Relaxed point defects in Li2GaInSi2Te2Se6 (P1)

Each is one defect in a periodic cell, named by the atoms that it adds and removes. Nearby atoms may have rearranged, and its site needn't be the most stable one. Unless it was free, the lattice is the bulk crystal's, which may come from another functional.

Ga in place of one Se atom (Ga5In4Li8Se23Si8Te8, charge +4, atomic moments summing to 0.7 μB), loosely relaxed in r2SCAN+rVV10:
56
Lattice="0.1897 12.0468 0.0046 12.3677 0.0005 -0.0001 -5.7364 5.9609 -10.1345" pbc="T T T"
Ga 3.432 8.848 -10.055
Ga -2.428 9.117 -10.031
Ga -2.465 15.143 -9.952
Ga 3.979 15.085 -9.95
Li 0.657 11.626 -9.924
Se 4.969 10.561 -9.097
Se -0.65 16.463 -8.987
Te -4.168 7.648 -8.778
Te -4.011 13.541 -8.7
Te 2.155 13.664 -8.746
Se 5.435 16.512 -8.662
Te 1.99 7.437 -8.502
Se -1.033 10.398 -8.52
Si 6.658 9.338 -7.846
Si 6.807 15.081 -7.511
Si 0.597 15.199 -7.456
Si 0.396 9.01 -7.395
Se 7.97 10.757 -6.696
Se 5.095 8.176 -6.647
Se 8.032 4.549 -6.537
Se 1.85 10.508 -6.454
Se 5.269 13.773 -6.451
Se 1.832 4.502 -6.358
Se -0.922 13.883 -6.434
Se -1.026 7.56 -6.347
In 6.003 5.966 -5.83
Li -2.547 9.43 -5.751
Li 3.341 9.118 -4.991
In 0.481 12.183 -5.003
In 6.644 12.162 -4.966
Li 3.519 14.966 -5.01
Li 9.474 3.152 -4.867
In 0.373 6.043 -4.785
Te 5.053 4.632 -3.611
Te -1.276 10.566 -3.586
Se 2.052 13.575 -3.473
Se 8.184 13.61 -3.467
Se 2.036 7.575 -3.433
Te 5.044 10.553 -3.347
Te -0.966 4.254 -3.17
Si 3.4 6.07 -2.41
Si 9.647 12.225 -2.44
Si 3.439 12.222 -2.302
Se 10.677 7.659 -1.538
Se 4.632 1.693 -1.299
Se 8.169 4.622 -1.312
Se 2.082 10.693 -1.261
Se 10.752 1.516 -1.162
Se 2.025 4.703 -1.248
Si 10.293 5.438 -1.248
Li 0.777 7.152 -1.115
Se 8.43 10.842 -1.01
Se 4.627 7.316 -0.884
Ga 6.412 9.189 -0.934
Li 6.244 0.224 -0.176
Li 0.225 11.963 -0.12

Ga in place of one Te atom (Ga5In4Li8Se24Si8Te7, charge +1), loosely relaxed in r2SCAN+rVV10:
56
Lattice="0.1897 12.0468 0.0046 12.3677 0.0005 -0.0001 -5.7364 5.9609 -10.1345" pbc="T T T"
Ga -2.22 9.154 -10.1
Li -5.633 11.905 -10.12
Li 0.662 17.934 -10.098
Ga 3.65 9.143 -9.973
Ga -2.32 15.154 -9.997
Ga 3.781 15.153 -10.011
Se -0.886 10.641 -8.739
Te -4.025 13.687 -8.682
Se -0.867 16.542 -8.651
Se 5.285 16.583 -8.744
Te 2.005 7.657 -8.627
Ga -4.02 8.36 -8.626
Se 5.173 10.479 -8.634
Te 2.152 13.66 -8.645
Si 6.752 15.271 -7.576
Si 0.418 9.235 -7.508
Si 0.549 15.191 -7.48
Si 6.392 8.997 -7.398
Se 8.001 4.674 -6.532
Se -1.094 7.825 -6.499
Se 5.355 13.83 -6.488
Se 1.787 4.552 -6.405
Se 7.991 10.32 -6.39
Se -0.873 13.776 -6.396
Se 5.011 7.583 -6.348
Se 1.881 10.526 -6.34
Li -2.883 3.046 -5.179
Li 3.527 15.029 -5.118
In 0.33 6.187 -4.992
Li 3.346 8.964 -4.984
In 6.715 12.211 -4.992
In 6.591 6.116 -4.883
Li 9.641 8.992 -4.909
In 0.552 12.225 -4.889
Te -1.34 4.608 -3.476
Te 4.992 10.639 -3.495
Se 8.271 13.673 -3.531
Te 4.825 4.604 -3.419
Se 1.845 7.635 -3.424
Se 8.117 7.609 -3.407
Se 2.125 13.69 -3.434
Te -1.164 10.677 -3.336
Si 3.263 6.227 -2.32
Si 9.488 6.177 -2.279
Si 3.521 12.283 -2.316
Si 9.58 12.282 -2.283
Se 4.805 1.608 -1.242
Se 1.989 4.668 -1.208
Se 8.102 4.676 -1.24
Se 4.687 7.657 -1.243
Se 8.217 10.752 -1.247
Se 10.773 1.646 -1.133
Se 10.869 7.58 -1.128
Se 2.192 10.91 -1.07
Li -0.178 11.513 -0.622
Li 6.327 6.073 -0.118

Ga in place of one Te atom (Ga5In4Li8Se24Si8Te7, charge +3), loosely relaxed in r2SCAN+rVV10:
56
Lattice="0.1897 12.0468 0.0046 12.3677 0.0005 -0.0001 -5.7364 5.9609 -10.1345" pbc="T T T"
Li 6.592 5.999 -9.964
Ga -2.501 9.144 -10.045
Ga 4.058 9.366 -9.956
Ga 3.909 15.176 -9.856
Ga -2.569 15.274 -9.916
Te 2.293 7.608 -9.012
Se -0.915 10.515 -8.81
Te 2.013 13.705 -8.742
Se -0.967 16.701 -8.712
Te -4.114 7.734 -8.55
Se 5.369 10.767 -8.564
Te -4.064 13.69 -8.511
Se 5.278 16.599 -8.509
Si 0.47 9.085 -7.765
Si 0.419 15.305 -7.575
Si 6.698 9.332 -7.382
Si 6.684 15.194 -7.348
Se 2.141 10.225 -6.689
Se 1.825 4.494 -6.496
Se -0.787 7.751 -6.476
Se -0.866 13.737 -6.515
Se 5.241 7.844 -6.419
Se 7.973 4.496 -6.262
Se 5.238 13.812 -6.253
Se 8.135 10.619 -6.156
Li -3.152 8.231 -5.931
In 1.309 12.492 -5.9
In 0.538 6.096 -4.955
Li 3.45 8.885 -4.959
In 6.563 6.204 -4.894
Li 9.704 14.906 -4.894
Li 3.372 3.128 -4.842
In 6.622 12.223 -4.722
Se 1.917 13.554 -3.637
Te -1.244 4.627 -3.456
Se 8.314 7.713 -3.531
Se 1.919 7.635 -3.413
Ga 10.54 9.725 -3.415
Te 4.876 10.593 -3.332
Te 4.982 4.731 -3.209
Se 7.975 13.878 -3.199
Si 9.646 6.281 -2.334
Si 3.239 12.209 -2.321
Si 3.274 6.269 -2.204
Si 8.695 0.845 -1.39
Se 8.474 10.649 -1.429
Se 1.902 4.684 -1.254
Se 4.477 1.533 -1.19
Se 10.812 1.632 -1.192
Se 11.003 7.813 -1.228
Se 1.822 10.765 -1.231
Se 8.353 4.865 -1.122
Se 4.552 7.715 -1.007
Li 5.984 11.274 -0.744
Li 6.206 5.934 -0.304
Li 0.224 6.111 -0.049

Ga in place of one Te atom (Ga5In4Li8Se24Si8Te7, charge -1), loosely relaxed in r2SCAN+rVV10:
56
Lattice="0.1897 12.0468 0.0046 12.3677 0.0005 -0.0001 -5.7364 5.9609 -10.1345" pbc="T T T"
Li 6.662 6.013 -10.059
Ga -2.392 9.206 -9.965
Ga -2.389 15.146 -9.993
Ga 3.719 15.207 -9.978
Li 0.372 6.007 -9.925
Te 2.112 7.798 -8.795
Se 5.274 10.626 -8.783
Te -4.053 13.638 -8.672
Se 5.318 16.539 -8.675
Te -4.068 7.735 -8.576
Se -0.921 10.615 -8.641
Te 2.169 13.609 -8.63
Se -0.902 16.475 -8.618
Si 0.585 9.282 -7.508
Si 6.626 9.288 -7.527
Si 6.717 15.178 -7.498
Si 0.528 15.108 -7.438
Se -0.809 7.7 -6.606
Se 1.853 4.502 -6.485
Se 5.189 7.825 -6.511
Se 7.973 4.499 -6.395
Se 5.302 13.765 -6.408
Se 1.944 10.621 -6.328
Se 8.056 10.607 -6.345
Se -0.78 13.73 -6.246
Li -2.922 8.616 -5.566
Li 3.468 9.063 -5.078
Li 3.443 14.938 -5.112
Li -2.638 14.97 -5.072
In 0.512 6.157 -5.014
In 6.522 6.156 -4.994
In 6.69 12.243 -4.824
In 0.301 11.841 -4.518
Ga -1.892 10.363 -3.867
Se 8.097 7.692 -3.613
Te 4.824 4.586 -3.486
Te -1.303 4.718 -3.502
Se 2 7.636 -3.482
Se 2.07 13.602 -3.463
Se 8.308 13.636 -3.4
Te 4.982 10.654 -3.347
Si 9.516 6.358 -2.422
Si 3.327 6.206 -2.302
Si 9.64 12.082 -2.275
Si 3.406 12.276 -2.25
Se 10.863 7.901 -1.36
Se 8.222 4.845 -1.293
Se 10.853 1.587 -1.247
Se 1.969 4.729 -1.2
Se 4.711 7.627 -1.174
Se 2.026 10.767 -1.175
Se 4.632 1.609 -1.092
Se 8.128 10.864 -0.985
Li 0.063 6.154 -0.203
Ga 9.574 3.233 -0.011
Li 6.315 6.007 -0.049

Ga in place of one Te atom (Ga5In4Li8Se24Si8Te7, charge -3), loosely relaxed in r2SCAN+rVV10:
56
Lattice="0.1897 12.0468 0.0046 12.3677 0.0005 -0.0001 -5.7364 5.9609 -10.1345" pbc="T T T"
Li -5.595 11.945 -10.083
Ga -2.472 9.131 -10.03
Li 0.564 12.015 -10.015
Ga 3.731 15.23 -9.969
Te 2.048 7.704 -8.761
Te -3.991 13.759 -8.77
Te -4.183 7.651 -8.725
Se -0.991 10.516 -8.702
Se -0.87 16.633 -8.745
Se 5.313 16.591 -8.663
Se 5.244 10.552 -8.641
Te 2.127 13.737 -8.538
Si 0.487 9.196 -7.517
Si 6.66 9.21 -7.478
Si 6.765 15.222 -7.549
Si 0.449 15.27 -7.463
Se -1.012 7.788 -6.474
Se 5.363 13.762 -6.506
Se 8.014 4.517 -6.391
Se 1.729 4.628 -6.403
Se 5.244 7.788 -6.383
Se 1.807 10.623 -6.412
Se -0.917 13.87 -6.365
Se 8.148 10.521 -6.325
Li 3.506 15.028 -5.312
Li 3.37 9.08 -5.174
Li 9.64 14.965 -4.993
In 0.331 6.231 -4.903
In 6.643 6.171 -4.895
Li -2.493 9.18 -4.938
In 6.734 12.212 -4.917
In 0.096 11.993 -4.63
Se 2.116 13.707 -3.724
Te 4.831 4.556 -3.568
Se 2.013 7.627 -3.475
Se 8.259 7.693 -3.543
Te 4.91 10.688 -3.485
Te -1.345 4.651 -3.367
Se 8.221 13.591 -3.383
Ga -0.91 10.227 -2.971
Si 9.772 11.935 -2.544
Si 3.305 12.326 -2.44
Si 3.366 6.175 -2.341
Si 9.455 6.259 -2.241
Se 1.893 10.763 -1.438
Se 10.752 1.519 -1.288
Se 4.544 1.565 -1.184
Se 1.962 4.728 -1.244
Se 8.034 4.82 -1.213
Se 4.787 7.556 -1.221
Se 8.194 10.725 -1.195
Se 10.83 7.581 -0.995
Li 12.453 11.987 -0.16
Ga 3.407 9.325 -0.072
Li 6.408 12.048 -0.058
Ga 9.529 3.194 -0.016

Ga in place of one Te atom (Ga5In4Li8Se24Si8Te7, charge +2, atomic moments summing to 0.6 μB), loosely relaxed in r2SCAN+rVV10:
56
Lattice="0.1897 12.0468 0.0046 12.3677 0.0005 -0.0001 -5.7364 5.9609 -10.1345" pbc="T T T"
Li 6.58 6.022 -9.975
Ga -2.46 9.175 -9.971
Ga 3.89 15.203 -9.966
Ga 3.965 9.278 -9.926
Ga -2.529 15.268 -9.901
Te 2.087 7.566 -9.135
Te 2.035 13.736 -8.814
Se -0.945 10.552 -8.682
Se -0.917 16.692 -8.725
Se 5.306 10.725 -8.57
Se 5.251 16.598 -8.56
Te -4.143 7.751 -8.548
Te -4.065 13.685 -8.515
Si 0.469 9.091 -7.67
Si 0.449 15.289 -7.571
Si 6.647 9.321 -7.375
Si 6.651 15.198 -7.393
Se 2.13 10.257 -6.672
Se 1.848 4.485 -6.48
Se -0.806 13.733 -6.492
Se -0.835 7.771 -6.373
Se 5.191 7.825 -6.423
Se 7.938 4.499 -6.299
Se 5.203 13.814 -6.298
Se 8.09 10.6 -6.151
Li -3.211 8.234 -5.913
In 1.49 12.609 -5.86
In 0.535 6.091 -4.955
Li 3.44 8.933 -4.961
Li -2.635 14.92 -4.99
In 6.534 6.19 -4.914
Li 3.357 3.108 -4.81
In 6.613 12.261 -4.743
Te -1.247 4.606 -3.468
Se 8.285 7.663 -3.536
Ga -1.818 9.638 -3.517
Se 1.906 13.631 -3.48
Se 1.939 7.625 -3.415
Te 4.873 10.652 -3.314
Se 8.06 13.87 -3.308
Te 4.975 4.698 -3.197
Si 9.63 6.24 -2.336
Si 3.255 12.268 -2.254
Si 3.287 6.265 -2.194
Se 8.536 10.625 -1.594
Si 8.945 12.888 -1.44
Se 11.005 7.768 -1.25
Se 10.863 1.676 -1.208
Se 1.936 4.687 -1.217
Se 1.862 10.783 -1.175
Se 4.517 1.549 -1.103
Se 8.326 4.832 -1.134
Se 4.583 7.704 -1.005
Li 6.092 11.311 -0.719
Li 6.194 5.888 -0.236
Li 0.198 6.07 -0.033

Ga in place of one Te atom (Ga5In4Li8Se24Si8Te7, charge -2, atomic moments summing to 0.4 μB), loosely relaxed in r2SCAN+rVV10:
56
Lattice="0.1897 12.0468 0.0046 12.3677 0.0005 -0.0001 -5.7364 5.9609 -10.1345" pbc="T T T"
Li 6.627 6.021 -10.116
Li 0.438 5.973 -10.021
Ga -2.406 9.186 -9.955
Ga -2.386 15.174 -10.005
Ga 3.732 15.22 -10.007
Te 2.135 7.745 -8.806
Se 5.27 10.595 -8.759
Se -0.912 10.591 -8.66
Te -4.029 13.65 -8.664
Se -0.897 16.534 -8.674
Se 5.319 16.557 -8.685
Te -4.085 7.725 -8.576
Te 2.157 13.66 -8.618
Si 0.604 9.251 -7.538
Si 6.648 9.314 -7.484
Si 0.501 15.16 -7.457
Si 6.716 15.191 -7.513
Se -0.809 7.689 -6.626
Se 1.831 4.531 -6.463
Se 5.213 7.826 -6.457
Se 7.965 4.498 -6.383
Se 1.924 10.612 -6.352
Se 5.317 13.754 -6.437
Se 8.133 10.591 -6.261
Se -0.797 13.781 -6.281
Li -2.808 8.65 -5.467
Li 3.439 9.06 -5.091
Li 3.458 14.945 -5.145
In 0.471 6.168 -4.979
Li 9.675 14.929 -5.03
In 6.554 6.171 -4.949
In 6.734 12.258 -4.825
In 0.248 11.861 -4.53
Ga -1.778 10.377 -3.809
Se 8.139 7.703 -3.582
Te 4.82 4.589 -3.496
Te -1.329 4.696 -3.48
Se 1.986 7.638 -3.464
Se 2.083 13.615 -3.508
Te 4.97 10.67 -3.394
Se 8.164 13.735 -3.312
Si 9.495 6.33 -2.366
Si 9.635 12.091 -2.439
Si 3.322 6.202 -2.305
Si 3.397 12.285 -2.283
Se 10.815 1.556 -1.291
Se 8.157 4.841 -1.285
Se 1.969 4.725 -1.195
Se 4.705 7.626 -1.177
Se 10.864 7.757 -1.221
Se 2.018 10.772 -1.203
Se 4.613 1.601 -1.096
Se 8.161 10.81 -1.101
Li 0.083 6.084 -0.111
Ga 9.573 3.221 -0.038
Li 6.317 6.038 -0.012

Ga in place of one Si atom (Ga5In4Li8Se24Si7Te8, charge -3), relaxed in r2SCAN+rVV10:
56
Lattice="0.1897 12.0468 0.0046 12.3677 0.0005 -0.0001 -5.7364 5.9609 -10.1345" pbc="T T T"
Ga -2.397 9.02 -10.005
Ga 3.632 9.297 -10.023
Ga 3.909 15.109 -10.027
Ga -2.453 15.212 -10.049
Se 5.118 10.665 -8.757
Se -0.874 16.578 -8.763
Te -4.071 7.57 -8.703
Te 1.988 7.715 -8.661
Te 2.162 13.642 -8.713
Te -4.103 13.701 -8.664
Se 5.353 16.535 -8.658
Se -0.955 10.487 -8.649
Ga 6.608 9.197 -7.574
Si 0.542 15.208 -7.601
Si 0.42 9.175 -7.385
Si 6.722 15.205 -7.393
Se 1.822 4.551 -6.554
Se 5.05 7.68 -6.553
Se -0.927 13.781 -6.598
Se 8.202 10.636 -6.493
Se 7.957 4.53 -6.252
Se 1.861 10.552 -6.254
Se 5.313 13.795 -6.27
Se -0.992 7.774 -6.249
Li -2.745 2.994 -4.999
Li 3.185 2.998 -5.035
Li 3.538 8.975 -5.005
Li 9.442 9.06 -4.99
In 0.409 6.012 -4.892
In 6.489 6.332 -4.945
In 6.775 12.052 -4.922
In 0.456 12.343 -4.921
Te 4.837 4.631 -3.464
Se 1.98 7.563 -3.471
Se 7.821 7.897 -3.392
Te -1.241 10.719 -3.439
Se 8.257 13.651 -3.447
Se 1.765 13.924 -3.379
Te -0.964 4.27 -3.301
Te 5.261 10.401 -3.342
Si 9.487 6.238 -2.65
Si 3.444 12.246 -2.598
Si 3.315 6.182 -2.251
Si 9.595 12.277 -2.231
Se 8.13 4.737 -1.389
Se 2.089 10.732 -1.373
Se 4.63 1.604 -1.305
Se 10.86 7.65 -1.325
Se 2.009 4.73 -1.073
Se 4.669 7.594 -1.075
Se 8.283 10.766 -1.114
Se 10.732 1.6 -1.004
Li 6.322 5.914 -0.069
Li 12.351 6.005 -0.143
Li 0.29 11.981 -0.086
Li 6.337 12.066 -0.104

Ga in place of one In atom (Ga5In3Li8Se24Si8Te8, charge -2), relaxed in r2SCAN+rVV10:
56
Lattice="0.1897 12.0468 0.0046 12.3677 0.0005 -0.0001 -5.7364 5.9609 -10.1345" pbc="T T T"
Ga -2.527 9.206 -10.06
Ga 3.702 15.219 -10.056
Ga 3.806 9.056 -9.999
Ga -2.293 15.154 -10.008
Se -0.948 10.555 -8.765
Se 5.259 16.608 -8.769
Te 2.076 7.602 -8.675
Te -4.145 7.659 -8.653
Te -4.062 13.734 -8.687
Se 5.251 10.45 -8.589
Te 2.083 13.714 -8.629
Se -0.867 16.567 -8.61
Si 0.449 9.182 -7.586
Si 6.664 15.272 -7.561
Si 6.663 9.122 -7.366
Si 0.514 15.213 -7.385
Se -1.026 7.767 -6.579
Se 5.234 13.795 -6.583
Se 1.923 10.562 -6.531
Se 7.894 4.631 -6.446
Se 1.763 4.54 -6.259
Se 8.093 10.555 -6.295
Se -0.908 13.784 -6.297
Se 5.302 7.684 -6.187
Li 9.354 3.022 -5.059
Li 3.447 3.024 -4.999
Li -2.667 8.999 -4.996
Li 3.276 8.969 -5.048
In 6.66 12.334 -4.957
Ga 6.609 6.029 -4.908
In 0.357 6.33 -4.904
In 0.509 12.054 -4.902
Se 8.112 7.456 -3.593
Te -1.328 4.631 -3.476
Te 4.918 10.695 -3.531
Se 2.071 13.639 -3.501
Te 5.223 4.469 -3.39
Se 1.623 7.953 -3.367
Se 7.969 13.906 -3.409
Te -0.894 10.331 -3.305
Si 3.338 6.302 -2.602
Si 9.601 12.234 -2.602
Si 9.459 6.149 -2.288
Si 3.428 12.268 -2.295
Se 8.223 10.73 -1.365
Se 10.777 1.598 -1.285
Se 2.017 4.767 -1.344
Se 4.704 7.687 -1.255
Se 4.602 1.624 -1.131
Se 8.168 4.688 -1.098
Se 10.788 7.575 -1.097
Se 2.115 10.804 -1.126
Li 6.237 6.057 -0.116
Li 6.416 11.97 -0.069
Li 0.146 12.073 -0.096
Li 0.136 5.925 -0.045

Si in place of one Se atom (Ga4In4Li8Se23Si9Te8, charge -2), relaxed in r2SCAN+rVV10:
56
Lattice="0.1897 12.0468 0.0046 12.3677 0.0005 -0.0001 -5.7364 5.9609 -10.1345" pbc="T T T"
Li 0.486 6.097 -10.061
Ga 3.764 9.125 -10.121
Ga -2.417 9.181 -10.085
Li 6.801 17.9 -10.119
Ga 3.777 15.114 -10.006
Ga -2.322 15.197 -10.03
Te -4.112 7.67 -8.774
Se 5.293 10.571 -8.842
Se -1 10.605 -8.728
Te -4.002 13.737 -8.666
Se -0.829 16.587 -8.746
Te 2.063 7.806 -8.618
Te 2.12 13.658 -8.575
Se 5.244 16.598 -8.589
Si 6.665 9.209 -7.605
Si 0.495 15.2 -7.479
Si 6.719 15.254 -7.524
Si 0.413 9.314 -7.445
Se -1.013 7.761 -6.537
Se 5.191 7.849 -6.532
Se 1.782 4.563 -6.442
Se 7.99 4.554 -6.412
Se 8.127 10.517 -6.447
Se 5.356 13.778 -6.435
Se -0.948 13.871 -6.418
Se 1.587 10.706 -6.155
Li 3.356 9.158 -5.229
Li 3.448 14.962 -5.178
Li -2.696 15.03 -5.101
In 0.383 6.198 -4.986
In 6.548 6.212 -5.028
Li -2.736 8.932 -5.01
In 6.732 12.145 -4.961
In -0.095 12.194 -4.417
Te 4.83 4.626 -3.56
Se 2.022 7.655 -3.559
Te -1.403 4.693 -3.54
Se 8.018 7.656 -3.506
Te 4.974 10.639 -3.474
Se 8.461 13.397 -3.535
Se 2.092 13.63 -3.522
Te -1.114 9.768 -2.792
Si 3.332 6.227 -2.361
Si 3.449 12.297 -2.351
Si 9.485 6.335 -2.306
Si 9.774 11.905 -2.307
Se 1.955 4.731 -1.302
Se 8.144 4.682 -1.322
Se 10.844 1.501 -1.23
Se 4.684 1.649 -1.221
Se 4.72 7.611 -1.189
Si 10.935 7.741 -1.162
Se 2.116 10.796 -1.223
Se 8.181 10.843 -1.031
Li 0.231 6.101 -0.1
Li 6.356 5.993 -0.033

Si in place of one Se atom (Ga4In4Li8Se23Si9Te8, charge -1, atomic moments summing to 0.4 μB), loosely relaxed in r2SCAN+rVV10:
56
Lattice="0.1897 12.0468 0.0046 12.3677 0.0005 -0.0001 -5.7364 5.9609 -10.1345" pbc="T T T"
Ga 3.711 9.21 -10.065
Li 6.78 17.954 -10.12
Li 0.413 5.976 -9.998
Ga -2.429 9.142 -10.023
Ga -2.37 15.124 -9.976
Se 5.252 10.602 -8.778
Te -4.138 7.675 -8.706
Te 2.069 7.724 -8.653
Se -0.973 10.553 -8.682
Te 2.156 13.694 -8.725
Te -4.076 13.678 -8.641
Se -0.905 16.506 -8.615
Se 5.227 16.619 -8.622
Si 6.627 9.23 -7.564
Si 0.441 9.209 -7.48
Si 0.551 15.132 -7.489
Si 6.662 15.247 -7.534
Se 5.189 7.811 -6.519
Se 1.797 4.49 -6.409
Se 7.967 4.516 -6.432
Se -0.967 7.763 -6.427
Se 8.076 10.564 -6.421
Se -0.893 13.716 -6.411
Se 5.267 13.794 -6.442
Se 1.861 10.577 -6.342
Li -2.674 15.005 -5.151
Li 3.431 9.007 -5.118
Li 9.58 8.976 -5.073
In 6.601 6.215 -5.011
In 6.669 12.201 -4.957
Li 3.48 14.993 -5.049
In 0.407 6.12 -4.924
In 0.43 12.139 -4.821
Te -1.401 4.623 -3.521
Te 4.891 4.628 -3.507
Se 2.018 7.607 -3.508
Se 8.091 7.66 -3.5
Se 8.285 13.636 -3.527
Te 4.955 10.634 -3.449
Se 2.034 13.628 -3.401
Te -1.258 10.547 -3.289
Si 3.36 6.204 -2.323
Si 9.545 6.329 -2.282
Si 3.416 12.217 -2.268
Si 9.522 12.221 -2.234
Se 1.997 4.681 -1.282
Se 8.13 4.728 -1.296
Si 11.066 7.761 -1.281
Se 4.644 1.584 -1.162
Se 10.771 1.598 -1.168
Se 2.061 10.724 -1.181
Se 4.725 7.609 -1.148
Se 8.13 10.834 -1.116
Li 0.203 5.996 -0.142
Li 6.333 5.973 -0.012
Ga 9.623 9.181 -0.018

Si in place of one Te atom (Ga4In4Li8Se24Si9Te7, charge -2), relaxed in r2SCAN+rVV10:
56
Lattice="0.1897 12.0468 0.0046 12.3677 0.0005 -0.0001 -5.7364 5.9609 -10.1345" pbc="T T T"
Ga -2.436 9.095 -10.054
Ga -2.278 15.175 -10.076
Li 0.494 5.978 -10.041
Ga 3.694 9.189 -9.989
Li 0.546 12.006 -10.022
Ga 3.74 15.254 -10
Te -4.249 7.62 -8.915
Te -4.01 13.706 -8.778
Se -1.022 10.525 -8.688
Se -0.872 16.56 -8.671
Se 5.353 16.608 -8.742
Te 2.032 7.732 -8.574
Se 5.218 10.583 -8.646
Te 2.161 13.716 -8.564
Si 6.675 9.171 -7.58
Si 6.772 15.241 -7.588
Si 0.392 9.234 -7.42
Si 0.49 15.199 -7.423
Se 8.048 4.531 -6.458
Se 5.256 7.767 -6.47
Se 5.381 13.793 -6.524
Se 1.727 4.582 -6.356
Se -1.079 7.791 -6.414
Se 8.174 10.471 -6.45
Se 1.736 10.645 -6.298
Se -0.884 13.8 -6.316
Li 3.381 9.049 -5.222
Li 3.518 14.987 -5.224
Li 9.481 2.959 -5.029
In 6.655 6.166 -4.985
In 6.807 12.185 -5.031
In 0.329 6.231 -4.89
Li -2.565 9.181 -4.826
In 0.193 12.054 -4.542
Te 4.867 4.61 -3.558
Te 5.004 10.653 -3.589
Se 2.165 13.642 -3.567
Se 2.006 7.658 -3.49
Se 8.163 7.653 -3.487
Se 8.207 13.641 -3.461
Te -1.349 4.64 -3.363
Si -1.208 10.564 -3.084
Si 3.365 6.215 -2.358
Si 9.673 12.118 -2.409
Si 3.507 12.269 -2.392
Si 9.439 6.238 -2.242
Se 2.01 4.727 -1.271
Se 2.175 10.736 -1.311
Se 4.703 1.594 -1.191
Se 10.672 1.653 -1.163
Se 8.048 4.767 -1.175
Se 4.789 7.605 -1.223
Se 8.157 10.79 -1.173
Se 10.814 7.619 -1.077
Li -0.107 11.657 -0.658
Li 0.097 5.961 -0.068

Si in place of one Te atom (Ga4In4Li8Se24Si9Te7, charge -1, atomic moments summing to 0.3 μB), relaxed in r2SCAN+rVV10:
56
Lattice="0.1897 12.0468 0.0046 12.3677 0.0005 -0.0001 -5.7364 5.9609 -10.1345" pbc="T T T"
Li 0.452 5.968 -10.073
Ga 3.774 9.144 -10.032
Ga -2.424 9.161 -10.018
Ga -2.371 15.163 -10.048
Ga 3.771 15.213 -10.007
Te -4.105 7.674 -8.682
Te 2.068 7.713 -8.67
Se -0.963 10.573 -8.686
Se 5.25 10.569 -8.706
Te -4.031 13.658 -8.714
Se -0.893 16.538 -8.7
Se 5.325 16.571 -8.688
Te 2.158 13.68 -8.636
Si 0.473 9.239 -7.486
Si 6.659 9.214 -7.522
Si 0.506 15.181 -7.482
Si 6.739 15.196 -7.538
Se -0.963 7.751 -6.506
Se 5.23 7.777 -6.468
Se 5.34 13.76 -6.46
Se 1.786 4.541 -6.44
Se 8.007 4.501 -6.424
Se 8.119 10.528 -6.367
Se -0.857 13.785 -6.355
Se 1.839 10.612 -6.327
Li 3.477 14.96 -5.17
Li -2.74 8.896 -5.078
Li 3.426 9.036 -5.141
In 6.601 6.146 -4.969
In 0.416 6.189 -4.967
Li 9.69 14.976 -5.044
In 6.751 12.208 -4.907
In 0.294 12.034 -4.657
Si -1.573 10.655 -3.637
Te 4.844 4.591 -3.509
Te -1.328 4.667 -3.45
Se 1.994 7.637 -3.494
Se 8.103 7.643 -3.47
Te 4.974 10.654 -3.459
Se 2.068 13.633 -3.506
Se 8.211 13.69 -3.388
Si 9.645 12.178 -2.355
Si 3.333 6.203 -2.334
Si 9.493 6.266 -2.303
Si 3.414 12.258 -2.325
Se 2.038 10.748 -1.262
Se 4.627 1.592 -1.161
Se 10.811 1.607 -1.204
Se 1.972 4.715 -1.247
Se 8.165 4.755 -1.207
Se 4.723 7.618 -1.2
Se 10.875 7.713 -1.202
Se 8.199 10.81 -1.143
Li 0.084 6.024 -0.11
Li 6.306 6.018 -0.007
Li 0.203 12.048 -0.036

Si in place of one Li atom (Ga4In4Li7Se24Si9Te8, charge +3), relaxed in r2SCAN+rVV10:
56
Lattice="0.1897 12.0468 0.0046 12.3677 0.0005 -0.0001 -5.7364 5.9609 -10.1345" pbc="T T T"
Si -5.67 6.054 -10.046
Li 6.718 11.959 -10.047
Ga 3.653 9.175 -9.88
Ga -2.324 15.142 -9.827
Se 5.506 16.663 -8.779
Te 1.991 7.574 -8.737
Se -1.048 10.552 -8.693
Te 2.249 13.71 -8.675
Se -0.832 16.646 -8.7
Te -4.203 7.638 -8.617
Se 5.171 10.536 -8.622
Te -4.008 13.658 -8.572
Si 0.393 9.147 -7.577
Si 0.614 15.266 -7.549
Si 6.452 9.151 -7.372
Si 6.904 15.278 -7.399
Se 1.896 10.523 -6.553
Se -0.836 13.807 -6.572
Se -1.028 7.726 -6.505
Se 1.861 4.585 -6.439
Se 5.096 7.652 -6.385
Se 5.352 13.942 -6.412
Se 8.094 4.63 -6.315
Se 7.978 10.463 -6.327
Li 9.584 8.908 -5.06
Li 3.337 9.003 -5.098
In 0.521 12.178 -5.099
Li -2.583 14.977 -5.13
Li 3.321 3.063 -5.027
In 0.4 6.173 -4.973
In 6.652 12.241 -4.871
In 6.583 6.17 -4.821
Te -1.101 10.512 -3.583
Te -1.279 4.564 -3.472
Se 1.88 7.698 -3.459
Se 1.9 13.757 -3.531
Se 8.165 7.614 -3.376
Te 4.81 10.726 -3.39
Se 8.411 13.594 -3.436
Te 4.835 4.669 -3.318
Si 9.725 12.04 -2.417
Si 3.254 12.405 -2.356
Si 9.556 6.153 -2.314
Si 3.242 6.306 -2.288
Se 8.185 4.633 -1.258
Se 1.846 4.782 -1.254
Se 8.299 10.693 -1.294
Se 10.979 1.45 -1.161
Se 4.504 1.629 -1.175
Se 10.995 7.576 -1.222
Se 4.645 7.746 -1.183
Se 1.828 10.875 -1.136
Li 6.359 11.982 -0.214
Li 6.272 5.999 -0.106
Ga 3.261 3.312 -0.003
Ga 9.577 9.109 -0.044
